Relaxed structures from a DFT study of an O vacancy near the interface of amorphous Al2O3 on amorphous InGa3Zn2O8

They can include metastable forms and reference structures, such as a clean host or a free molecule. Learned potentials proposed many of the starting structures, and made any amorphous part.

A reaction's end (Al52Ga30HIn10O157Zn20, charge +1), relaxed in r2SCAN:
270
Lattice="11 0 0 0 11 0 0 0 25.3497" pbc="T T T"
Ga 8.364 3.914 0.232
O 7.876 9.383 0.213
O 0.279 9.902 0.278
In 2.515 3.904 0.446
Zn 7.576 0.336 0.728
Zn 3.604 0.675 0.692
O 5.599 7.188 0.701
Ga 9.586 9.091 0.928
Ga 5.541 5.236 0.963
Ga 3.436 7.344 1.004
O 5.8 3.201 1.214
O 3.683 5.47 1.161
O 8.944 5.474 1.152
O 1.514 7.727 1.194
In 10.983 6.192 1.262
O 8.979 2.832 1.614
O 2.99 2.289 1.679
Zn 10.923 2.863 1.709
O 3.286 10.098 1.727
O 0.356 0.982 1.766
Zn 1.435 9.7 1.904
O 8.976 10.556 2.136
O 6.265 0.358 2.181
O 0.787 4.459 2.326
O 9.857 7.799 2.324
Ga 6.029 2.1 2.627
O 6.003 5.517 2.799
Zn 8.29 6.413 2.763
O 3.927 7.819 2.779
O 7.241 8.009 3.083
Ga 10.28 0.376 3.163
Zn 8.679 3.694 3.273
Ga 5.613 7.29 3.341
Ga 2.814 2.015 3.462
Ga 3.842 9.865 3.45
In 7.272 10.019 3.473
O 0.368 9.83 3.599
O 4.638 2.549 3.868
O 7.273 2.467 3.94
Zn 4.76 4.585 3.897
O 0.931 6.718 3.862
Ga 10.694 8.075 3.963
O 2.853 0.346 4.128
Ga 1.257 4.815 4.08
O 10.007 1.862 4.273
O 8.711 5.257 4.306
Zn 2.776 7.141 4.311
O 5.405 9.78 4.406
O 1.746 2.952 4.584
O 3.097 5.22 4.676
O 8.645 10.693 4.925
O 2.934 8.915 5.03
Zn 1.589 10.353 5.126
Ga 8.307 1.538 5.202
O 5.152 7.234 5.165
Ga 5.473 2.47 5.569
O 5.89 4.277 5.618
O 10.017 8.007 5.638
O 0.512 4.706 5.826
Zn 10.705 2.907 5.851
Ga 4.594 8.858 5.976
O 6.648 1.173 6.121
In 7.801 5.004 6.212
Zn 4.787 5.866 6.401
O 8.754 2.881 6.488
In 2.43 3.866 6.532
Zn 10.734 6.333 6.588
O 4.037 2.443 6.746
In 9.106 9.583 6.687
O 0.544 10.307 6.689
O 4.504 10.46 6.995
O 7.067 9.182 7.204
O 0.945 2.459 7.435
Ga 6.284 10.826 7.362
O 9.177 5.759 7.498
O 1.322 7.064 7.461
O 6.302 6.029 7.642
O 3.632 5.098 7.747
Zn 1.508 0.592 7.755
O 4.191 8.055 7.779
Ga 0.847 8.757 7.763
O 8.849 0.264 8.065
In 8.012 2.21 8.448
Ga 4.429 1.925 8.461
O 10.107 8.875 8.478
O 6.105 1.156 8.704
Zn 2.864 6.714 8.69
Ga 3.836 9.794 8.675
In 6.165 7.839 8.761
O 3.122 0.76 8.918
Ga 5.427 4.84 8.916
O 2.007 9.551 8.903
O 7.101 3.991 9.045
Ga 0.342 2.743 9.194
Zn 8.762 5.102 9.241
O 9.617 3.212 9.519
O 0.222 0.892 9.718
O 4.49 3.31 9.666
O 5.44 9.687 9.652
O 1.579 3.975 9.804
Ga 9.583 10.913 9.764
O 4.846 6.311 9.947
Ga 9.505 7.907 9.907
O 7.763 7.392 9.991
Zn 1.865 0.078 10.375
O 10.008 6.218 10.405
Zn 6.278 0.212 10.557
O 8.189 0.961 10.563
O 2.041 6.953 10.587
Ga 3.056 3.38 10.796
O 9.829 9.47 10.99
In 0.727 5.403 11.186
O 2.928 9.855 11.347
O 2.427 1.817 11.558
In 9.116 2.553 11.634
Zn 7.896 6.33 11.697
Ga 4.476 6.373 11.743
Ga 2.177 8.303 11.851
O 5.281 1.013 12.033
O 10.967 3.49 12.013
O 3.482 4.723 12.018
O 8.19 4.447 12.085
O 6.118 6.874 12.417
Zn 3.613 0.227 12.521
O 10.269 1.068 12.842
Ga 1.032 1.667 12.821
Ga 9.884 9.11 12.834
O 3.53 7.518 12.904
O 8.546 7.822 12.984
O 0.656 8.339 13.014
O 0.51 5.644 13.293
Ga 6.14 1.839 13.379
Ga 6.783 8.249 13.504
O 1.945 0.177 13.553
O 7.987 2.153 13.627
O 5.906 3.662 13.607
Zn 4.034 4.12 13.721
Al 7.7 4.076 13.725
O 6.598 10.045 13.74
Al 10.856 4.069 13.759
O 1.206 2.933 14.133
Al 0.724 7.054 14.271
O 9.735 10 14.444
Ga 9.437 0.906 14.562
O 7.527 5.571 14.727
Al 3.795 7.563 14.705
O 4.252 5.741 14.936
O 5.497 1.357 15.108
O 5.804 7.629 15.06
O 3.41 9.339 15.081
O 2.167 6.854 15.223
Al 2.026 10.516 15.157
Al 6.487 10.841 15.278
O 10.394 7.247 15.398
O 3.283 3.469 15.513
Al 5.912 5.808 15.566
Al 8.786 6.481 15.695
O 8.079 0.358 15.893
O 10.524 1.918 15.909
Al 1.467 2.562 15.859
Al 2.723 5.231 15.859
O 0.948 4.538 15.985
Al 9.996 8.979 15.95
O 2.288 1.006 16.088
O 8.303 8.201 16.074
O 0.717 9.669 16.052
Al 4.8 2.699 16.158
Al 9.604 3.392 16.429
O 5.8 4.16 16.436
O 5.797 9.809 16.497
H 0.466 5.131 16.604
Al 6.624 8.213 16.739
Al 4.129 9.381 16.721
O 9.003 5.091 16.823
O 7.955 2.798 16.947
O 6.772 6.355 17.138
O 4.217 7.684 17.064
Al 7.298 4.424 17.363
Al 7.994 1.133 17.494
O 2.837 5.348 17.627
O 2.963 10.205 17.634
O 4.371 1.975 17.677
O 1.592 2.667 17.794
Al 1.217 9.614 17.786
Al 2.752 1.028 17.933
O 10.323 9.079 18.127
O 10.159 3.354 18.184
Al 3.062 7.032 18.202
O 1.536 7.918 18.194
O 6.576 0.563 18.343
O 9.43 0.752 18.463
Al 1.573 4.373 18.459
O 0.276 5.595 18.456
O 6.979 8.521 18.465
O 0.999 0.253 18.564
Al 10.956 1.816 18.56
Al 9.582 4.954 18.945
Al 7.386 6.811 18.918
Al 10.903 7.356 18.9
O 9.157 6.779 18.98
O 7.604 4.772 19.07
Al 5.218 1.544 19.227
Al 6.474 10.031 19.416
Al 9.56 10.202 19.353
O 3.476 0.93 19.68
O 4.818 9.333 19.651
O 3.575 6.804 19.847
O 6.062 2.9 20.134
O 6.083 6.44 20.08
O 0.578 1.935 20.246
O 2.068 4.27 20.164
O 8.068 10.074 20.239
Al 1.1 0.169 20.469
Al 6.25 4.694 20.538
O 5.798 0.45 20.64
O 0.34 7.416 20.619
O 2.192 9.735 20.563
O 9.924 4.692 20.675
Al 5.034 7.831 20.668
Al 3.882 10.453 20.694
O 10.557 10.332 20.768
Al 3.092 5.539 20.951
Al 1.415 3.023 21.296
O 4.506 4.598 21.43
Al 6.673 1.801 21.496
Al 1.834 8.161 21.54
Al 0.165 5.817 21.583
O 6.371 8.597 21.603
O 3.698 8.245 21.895
Al 7.718 9.588 21.913
O 8.354 2.354 21.968
O 7.294 4.89 22.029
O 1.913 6.278 22.014
Al 8.972 4.219 22.147
O 1.121 0.425 22.26
O 2.797 2.447 22.278
O 0.529 4.003 22.423
O 4.012 10.93 22.495
Al 10.73 10.198 22.595
Al 4.242 3.381 22.693
O 9.208 9.065 22.722
O 7.207 0.121 22.85
O 9.862 6.044 22.76
O 5.727 2.448 22.859
O 0.913 8.841 23.025
Al 2.586 0.82 23.064
Al 6.657 5.778 23.443
O 5.087 6.415 23.378
Al 8.549 1.388 23.474
Al 4.297 7.935 23.5
Al 5.475 10.824 23.54
Al 9.328 7.481 23.56
O 10.049 0.494 23.869
O 9.332 3.764 23.941
O 7.658 7.122 24.044
Al 0.095 3.97 24.099
O 5.476 9.16 24.147
O 4.118 3.499 24.444
O 2.962 8.03 24.642
O 2.158 0.548 24.71
Al 5.773 2.606 24.789
O 6.694 4.588 24.822
Al 1.133 8.394 24.784
O 5.175 0.879 24.915
O 7.595 1.926 24.877
O 0.97 5.178 25.013
O 10.352 7.705 24.989
O 0.57 2.599 25.098
Al 6.661 8.207 25.077
Al 0.453 0.756 25.249

A reaction's end (Al52Ga30HIn10O157Zn20, charge +1), relaxed in HSE06:
270
Lattice="11 0 0 0 11 0 0 0 25.3497" pbc="T T T"
Ga 8.367 3.951 0.229
O 7.865 9.37 0.217
O 0.273 9.905 0.272
In 2.534 3.908 0.397
Zn 7.528 0.31 0.71
Zn 3.583 0.697 0.679
O 5.602 7.194 0.675
Ga 5.542 5.246 0.948
Ga 9.581 9.093 0.921
Ga 3.445 7.342 0.977
O 3.686 5.473 1.119
O 8.942 5.505 1.147
O 5.798 3.2 1.2
In 10.976 6.201 1.237
O 1.517 7.724 1.17
O 8.981 2.874 1.602
O 0.337 1.004 1.731
O 2.97 2.323 1.671
Zn 10.933 2.893 1.656
O 3.283 10.127 1.735
Zn 1.439 9.703 1.878
O 8.973 10.551 2.142
O 6.281 0.378 2.208
O 0.731 4.498 2.349
O 9.874 7.811 2.319
Ga 6.05 2.124 2.626
O 3.935 7.828 2.745
O 5.989 5.537 2.781
Zn 8.303 6.433 2.773
Ga 10.28 0.407 3.126
O 7.244 8.023 3.09
Zn 8.69 3.7 3.277
Ga 5.613 7.311 3.322
Ga 3.857 9.904 3.442
Ga 2.831 2.057 3.457
In 7.287 10.026 3.476
O 0.373 9.865 3.578
O 4.654 2.584 3.863
Zn 4.772 4.615 3.913
O 0.946 6.755 3.889
Ga 10.711 8.11 3.947
O 7.277 2.487 3.953
O 2.89 0.392 4.123
Ga 1.255 4.848 4.079
O 10.001 1.857 4.28
O 8.693 5.262 4.317
Zn 2.799 7.163 4.285
O 5.418 9.773 4.386
O 1.759 2.983 4.581
O 3.098 5.238 4.684
O 2.95 8.945 4.999
O 8.61 10.709 4.957
O 5.133 7.239 5.146
Zn 1.606 10.383 5.082
Ga 8.302 1.553 5.215
Ga 5.473 2.497 5.57
O 5.896 4.301 5.637
O 10.025 8.059 5.616
O 0.514 4.726 5.82
Zn 10.705 2.93 5.852
Ga 4.601 8.871 5.949
O 6.637 1.203 6.131
In 7.804 4.995 6.215
Zn 4.797 5.899 6.428
O 8.761 2.877 6.517
In 2.436 3.905 6.517
Zn 10.735 6.376 6.553
O 4.039 2.482 6.748
In 9.102 9.606 6.694
O 0.613 10.348 6.677
O 4.521 10.455 6.978
O 7.079 9.212 7.211
O 1.334 7.087 7.434
Ga 6.285 10.848 7.363
O 0.95 2.519 7.453
O 9.176 5.784 7.477
Zn 1.509 0.655 7.744
O 6.301 6.055 7.674
Ga 0.896 8.792 7.717
O 3.627 5.118 7.767
O 4.207 8.056 7.77
O 8.86 0.265 8.127
O 10.153 8.843 8.387
Ga 4.433 1.942 8.454
In 8.021 2.208 8.501
O 6.103 1.17 8.709
Zn 2.835 6.733 8.691
In 6.165 7.874 8.745
Ga 3.853 9.799 8.653
O 3.135 0.752 8.873
Ga 5.423 4.859 8.936
O 2.044 9.505 8.919
O 7.095 3.997 9
Ga 0.329 2.745 9.212
Zn 8.808 5.048 9.18
O 9.623 3.234 9.576
O 5.449 9.716 9.636
O 0.257 0.895 9.692
O 4.462 3.319 9.667
Ga 9.586 0.021 9.847
Ga 9.521 7.978 9.82
O 1.528 3.96 9.892
O 4.899 6.311 10.021
O 7.764 7.557 9.99
Zn 1.918 0.038 10.347
O 9.973 6.284 10.425
Zn 6.286 0.249 10.579
O 8.201 1.065 10.595
O 2.051 6.898 10.636
Ga 3.027 3.329 10.805
O 9.838 9.498 10.962
In 0.677 5.401 11.239
O 2.962 9.795 11.349
O 2.434 1.727 11.507
Zn 8.156 6.43 11.545
In 9.08 2.637 11.818
Ga 4.402 6.261 11.775
Ga 2.204 8.264 11.886
O 8.042 4.531 12.027
O 3.416 4.655 12.044
O 5.35 0.994 12.113
O 10.861 3.627 12.171
Zn 3.721 0.11 12.538
O 6.128 6.459 12.609
O 10.36 1.042 12.799
Ga 1.121 1.482 12.829
Ga 9.878 9.109 12.802
O 3.573 7.47 12.941
O 8.498 7.823 12.937
O 0.636 8.317 12.997
Al 6.89 4.922 13.241
O 0.669 5.664 13.342
Ga 6.236 1.89 13.43
O 5.712 3.661 13.501
O 2.034 0.036 13.555
O 8.052 1.886 13.559
Ga 6.792 8.135 13.637
Zn 3.791 3.984 13.783
O 6.535 9.916 13.804
Al 0.225 4.066 13.911
O 1.511 2.821 13.992
Al 0.699 7.086 14.312
O 9.704 9.989 14.396
Ga 9.415 0.896 14.518
H 9.694 4.021 14.607
O 7.421 5.625 14.778
Al 3.755 7.481 14.786
O 4.176 5.666 15.021
O 5.568 1.372 15.13
O 5.732 7.58 15.12
O 3.396 9.254 15.122
Al 2.05 10.445 15.186
O 2.106 6.833 15.287
O 10.298 7.272 15.331
Al 6.491 10.805 15.304
O 3.305 3.413 15.612
O 10.573 1.95 15.742
Al 8.717 6.497 15.738
Al 1.547 2.512 15.813
O 0.855 4.293 15.819
Al 5.803 5.791 15.752
O 8.095 0.294 15.921
Al 2.543 5.159 15.895
Al 9.947 8.998 15.916
O 8.247 8.23 16.049
O 0.679 9.644 16.036
O 2.32 0.944 16.067
Al 4.832 2.667 16.206
Al 9.876 3.51 16.407
O 5.855 4.108 16.507
O 5.757 9.792 16.53
O 9.041 5.113 16.804
Al 6.609 8.223 16.779
Al 4.105 9.309 16.767
O 8.186 2.805 16.933
O 4.155 7.6 17.079
O 6.79 6.371 17.173
Al 7.417 4.348 17.333
Al 8.047 1.149 17.475
O 2.643 5.298 17.633
O 2.924 10.165 17.621
O 4.393 1.906 17.688
O 1.618 2.573 17.773
Al 1.175 9.601 17.776
Al 2.761 0.996 17.931
O 10.279 9.1 18.124
O 10.396 3.449 18.198
Al 2.946 6.965 18.187
O 1.481 7.934 18.229
O 6.631 0.583 18.353
Al 1.304 4.321 18.398
O 9.479 0.803 18.458
O 6.948 8.512 18.492
O 0.994 0.211 18.584
Al 0.023 1.797 18.567
O 0.206 5.694 18.588
Al 7.351 6.802 18.937
O 7.634 4.742 19.048
Al 9.561 5.024 18.993
O 9.096 6.824 19.043
Al 10.847 7.408 18.956
Al 5.231 1.511 19.231
Al 9.57 10.249 19.349
Al 6.472 10.023 19.443
O 4.793 9.333 19.616
O 3.478 0.896 19.679
O 3.556 6.774 19.804
O 6.064 2.878 20.139
O 1.984 4.241 20.103
O 6.055 6.397 20.076
O 8.082 10.107 20.226
O 0.583 1.9 20.26
Al 1.101 0.145 20.481
Al 6.225 4.663 20.538
O 5.801 0.43 20.638
Al 5.005 7.813 20.616
O 2.182 9.717 20.583
O 9.883 4.682 20.702
O 0.283 7.462 20.674
Al 3.864 10.423 20.688
O 10.55 10.329 20.773
Al 3.043 5.486 20.864
Al 1.407 3.021 21.276
O 4.466 4.57 21.396
Al 6.675 1.781 21.494
Al 1.816 8.143 21.538
O 6.375 8.613 21.502
Al 0.147 5.812 21.565
O 3.697 8.228 21.865
Al 7.719 9.584 21.885
O 8.345 2.345 21.978
O 7.272 4.871 22.029
O 1.904 6.258 21.954
Al 8.948 4.2 22.159
O 1.112 0.402 22.27
O 2.782 2.436 22.268
O 0.526 3.995 22.41
O 4.003 10.922 22.486
Al 10.724 10.184 22.591
Al 4.234 3.361 22.668
O 9.197 9.061 22.713
O 7.202 0.111 22.834
O 5.716 2.423 22.85
O 9.874 6.031 22.78
O 0.906 8.828 23.032
Al 2.577 0.811 23.051
Al 6.653 5.777 23.433
O 5.09 6.415 23.366
Al 8.538 1.372 23.472
Al 9.336 7.479 23.546
Al 4.295 7.929 23.471
Al 5.469 10.828 23.517
O 10.039 0.485 23.864
O 9.323 3.765 23.945
O 7.658 7.125 24.012
Al 0.087 3.978 24.078
O 5.489 9.153 24.095
O 4.125 3.484 24.42
O 2.97 8.038 24.626
O 2.151 0.555 24.699
Al 5.775 2.588 24.778
O 6.699 4.601 24.823
Al 1.132 8.399 24.778
O 5.176 0.86 24.912
O 7.585 1.905 24.87
O 0.969 5.16 25.018
O 10.345 7.714 24.985
Al 6.659 8.202 25.043
O 0.569 2.603 25.067
Al 0.442 0.762 25.221

A reaction's end (Al52Ga30HIn10O157Zn20, charge +1), relaxed in HSE06:
270
Lattice="11 0 0 0 11 0 0 0 25.3497" pbc="T T T"
Ga 8.366 3.927 0.218
O 7.86 9.362 0.227
O 0.28 9.897 0.271
In 2.537 3.898 0.376
Zn 7.495 0.298 0.694
Zn 3.589 0.699 0.673
O 5.616 7.179 0.702
Ga 5.546 5.235 0.948
Ga 9.58 9.092 0.921
Ga 3.433 7.322 0.986
O 3.687 5.457 1.123
O 5.788 3.194 1.197
O 8.927 5.488 1.151
In 10.96 6.19 1.232
O 1.508 7.709 1.183
O 8.987 2.862 1.601
Zn 10.939 2.895 1.643
O 0.344 1.006 1.715
O 2.969 2.327 1.673
O 3.282 10.143 1.75
Zn 1.446 9.688 1.873
O 8.97 10.544 2.147
O 6.273 0.376 2.212
O 9.867 7.805 2.325
O 0.705 4.504 2.367
Ga 6.042 2.123 2.626
O 3.926 7.827 2.746
O 5.984 5.524 2.789
Zn 8.295 6.441 2.762
Ga 10.287 0.407 3.1
O 7.233 8.021 3.108
Zn 8.678 3.717 3.254
Ga 5.603 7.301 3.308
Ga 2.82 2.061 3.456
Ga 3.854 9.924 3.457
In 7.281 10.024 3.476
O 0.369 9.862 3.571
O 7.274 2.493 3.947
O 4.648 2.581 3.871
Zn 4.753 4.612 3.905
O 0.941 6.762 3.925
Ga 10.702 8.112 3.951
O 2.881 0.404 4.141
Ga 1.245 4.856 4.089
O 10.007 1.832 4.277
O 8.695 5.27 4.307
Zn 2.799 7.17 4.292
O 5.412 9.803 4.409
O 1.75 2.986 4.588
O 3.091 5.238 4.693
O 2.943 8.956 5.004
O 8.571 10.708 4.982
O 5.116 7.252 5.139
Zn 1.586 10.384 5.074
Ga 8.304 1.559 5.197
Ga 5.461 2.509 5.578
O 5.891 4.309 5.636
O 10.028 8.077 5.63
Zn 10.727 2.91 5.83
O 0.514 4.723 5.837
Ga 4.59 8.882 5.955
O 6.646 1.246 6.17
In 7.805 5.004 6.195
Zn 4.801 5.907 6.416
O 8.773 2.888 6.49
In 2.431 3.908 6.529
Zn 10.737 6.381 6.551
In 9.086 9.61 6.706
O 0.613 10.367 6.683
O 4.036 2.484 6.77
O 4.504 10.47 6.997
O 7.063 9.223 7.227
Ga 6.271 10.859 7.355
O 0.945 2.499 7.455
O 9.164 5.804 7.465
O 1.32 7.103 7.452
Zn 1.563 0.659 7.721
O 6.301 6.069 7.669
Ga 0.886 8.811 7.718
O 3.635 5.125 7.765
O 4.2 8.069 7.773
O 8.841 0.27 8.149
In 7.999 2.212 8.434
O 10.15 8.884 8.413
Ga 4.436 1.949 8.478
O 6.098 1.156 8.732
Zn 2.838 6.745 8.68
Ga 3.847 9.801 8.672
In 6.163 7.875 8.755
O 3.13 0.773 8.916
Ga 5.411 4.867 8.918
O 2.034 9.535 8.915
O 7.077 3.99 8.972
Ga 0.31 2.74 9.21
Zn 8.791 5.054 9.156
O 9.586 3.221 9.531
O 4.464 3.33 9.687
O 5.423 9.692 9.674
O 0.216 0.916 9.765
O 1.529 3.97 9.838
Ga 9.54 7.981 9.835
Ga 9.564 0.005 9.862
O 4.895 6.319 10.008
O 7.779 7.565 9.99
Zn 1.869 0.05 10.359
O 9.987 6.274 10.413
Zn 6.27 0.221 10.587
O 2.067 6.916 10.631
O 8.181 1.03 10.655
Ga 3.007 3.346 10.794
O 9.845 9.494 11.001
In 0.712 5.399 11.221
O 2.906 9.819 11.371
Zn 8.187 6.437 11.54
O 2.403 1.778 11.559
In 9.049 2.647 11.731
Ga 4.379 6.29 11.754
Ga 2.193 8.268 11.903
O 10.893 3.518 12.036
O 8.022 4.534 12.006
O 3.347 4.7 12.025
O 5.278 0.988 12.086
Zn 3.613 0.166 12.539
O 6.12 6.499 12.574
Ga 9.889 9.075 12.844
Ga 1.052 1.612 12.862
O 3.566 7.476 12.946
O 10.273 1.105 12.963
O 8.512 7.798 12.959
O 0.634 8.267 13.005
Al 6.851 4.969 13.2
O 0.495 5.597 13.314
Ga 6.043 1.955 13.386
O 5.633 3.733 13.438
O 1.933 0.112 13.565
O 7.91 2.056 13.565
Ga 6.799 8.148 13.629
Al 10.891 4.003 13.817
Zn 3.709 4.076 13.784
O 6.605 9.944 13.759
O 1.342 2.932 14.097
H 8.171 2.775 14.18
Al 0.673 7.004 14.293
O 9.774 9.911 14.475
Ga 9.656 0.781 14.725
O 7.406 5.611 14.754
Al 3.745 7.48 14.804
O 4.188 5.675 15.037
O 5.558 1.387 15.105
O 5.744 7.59 15.098
O 3.392 9.28 15.079
O 2.096 6.769 15.239
Al 2.047 10.474 15.179
Al 6.533 10.832 15.256
O 10.338 7.227 15.377
O 3.306 3.416 15.594
Al 8.744 6.451 15.698
Al 5.815 5.787 15.75
O 8.132 0.351 15.877
Al 1.546 2.517 15.89
O 10.668 1.833 15.981
Al 2.564 5.152 15.96
O 8.269 8.183 16.038
Al 10.007 8.918 16.022
O 2.385 0.955 16.063
O 0.728 9.642 16.063
Al 4.821 2.673 16.211
O 0.929 4.267 16.224
Al 9.93 3.527 16.408
O 5.871 4.093 16.481
O 5.795 9.807 16.471
Al 4.133 9.352 16.71
O 9.025 5.112 16.825
Al 6.629 8.219 16.751
O 8.196 2.798 16.923
O 4.134 7.642 17.023
O 6.752 6.371 17.178
Al 7.422 4.331 17.337
Al 8.07 1.153 17.482
O 2.978 10.171 17.635
O 4.422 1.912 17.696
O 2.746 5.331 17.681
O 1.664 2.505 17.849
Al 1.238 9.597 17.788
Al 2.793 0.996 17.955
O 10.264 9.068 18.072
O 10.381 3.427 18.231
Al 2.99 6.999 18.203
O 1.498 7.933 18.245
O 6.644 0.57 18.328
Al 1.284 4.327 18.258
O 9.475 0.765 18.472
O 6.951 8.523 18.462
O 0.997 0.168 18.603
Al 0.034 1.774 18.552
O 0.198 5.698 18.567
Al 7.35 6.806 18.924
O 7.622 4.738 19.049
Al 9.566 5.014 18.991
Al 10.852 7.389 18.955
O 9.092 6.822 19.057
Al 5.254 1.508 19.239
Al 9.57 10.208 19.343
Al 6.489 10.033 19.419
O 3.524 0.877 19.687
O 4.834 9.325 19.658
O 3.579 6.807 19.825
O 6.075 2.882 20.136
O 1.956 4.25 20.052
O 6.072 6.409 20.083
O 8.084 10.043 20.228
O 0.567 1.863 20.27
Al 1.084 0.12 20.488
Al 6.236 4.67 20.526
O 5.861 0.436 20.634
O 2.187 9.702 20.581
O 9.876 4.684 20.705
O 0.287 7.454 20.671
Al 5.024 7.807 20.661
Al 3.863 10.4 20.699
Al 3.032 5.469 20.814
O 10.546 10.282 20.772
Al 1.401 3.03 21.224
O 4.463 4.569 21.373
Al 6.687 1.797 21.491
Al 1.826 8.122 21.538
Al 0.156 5.798 21.554
O 6.373 8.569 21.597
O 1.917 6.244 21.935
O 3.698 8.241 21.89
Al 7.719 9.562 21.899
O 8.352 2.337 21.985
O 7.273 4.865 22.03
O 2.773 2.429 22.235
Al 8.951 4.196 22.158
O 1.112 0.358 22.279
O 0.536 3.988 22.394
O 4.017 10.929 22.482
Al 4.225 3.356 22.642
Al 10.726 10.152 22.595
O 9.199 9.045 22.729
O 5.716 2.426 22.842
O 9.894 6.02 22.789
O 7.214 0.09 22.857
Al 2.577 0.812 23.035
O 0.905 8.796 23.037
Al 6.652 5.769 23.433
O 5.087 6.406 23.395
Al 8.54 1.353 23.473
Al 4.296 7.924 23.489
Al 5.476 10.814 23.521
Al 9.339 7.461 23.551
O 10.043 0.473 23.869
O 9.33 3.764 23.944
O 7.664 7.105 24.029
Al 0.094 3.981 24.06
O 5.474 9.15 24.137
O 4.115 3.471 24.4
O 2.967 8.024 24.643
O 2.163 0.563 24.691
Al 5.775 2.593 24.763
O 6.693 4.581 24.817
Al 1.13 8.381 24.782
O 5.192 0.858 24.915
O 7.59 1.909 24.869
O 0.97 5.157 25.018
O 10.34 7.704 24.997
O 0.577 2.606 25.057
Al 6.659 8.187 25.051
Al 0.449 0.758 25.206
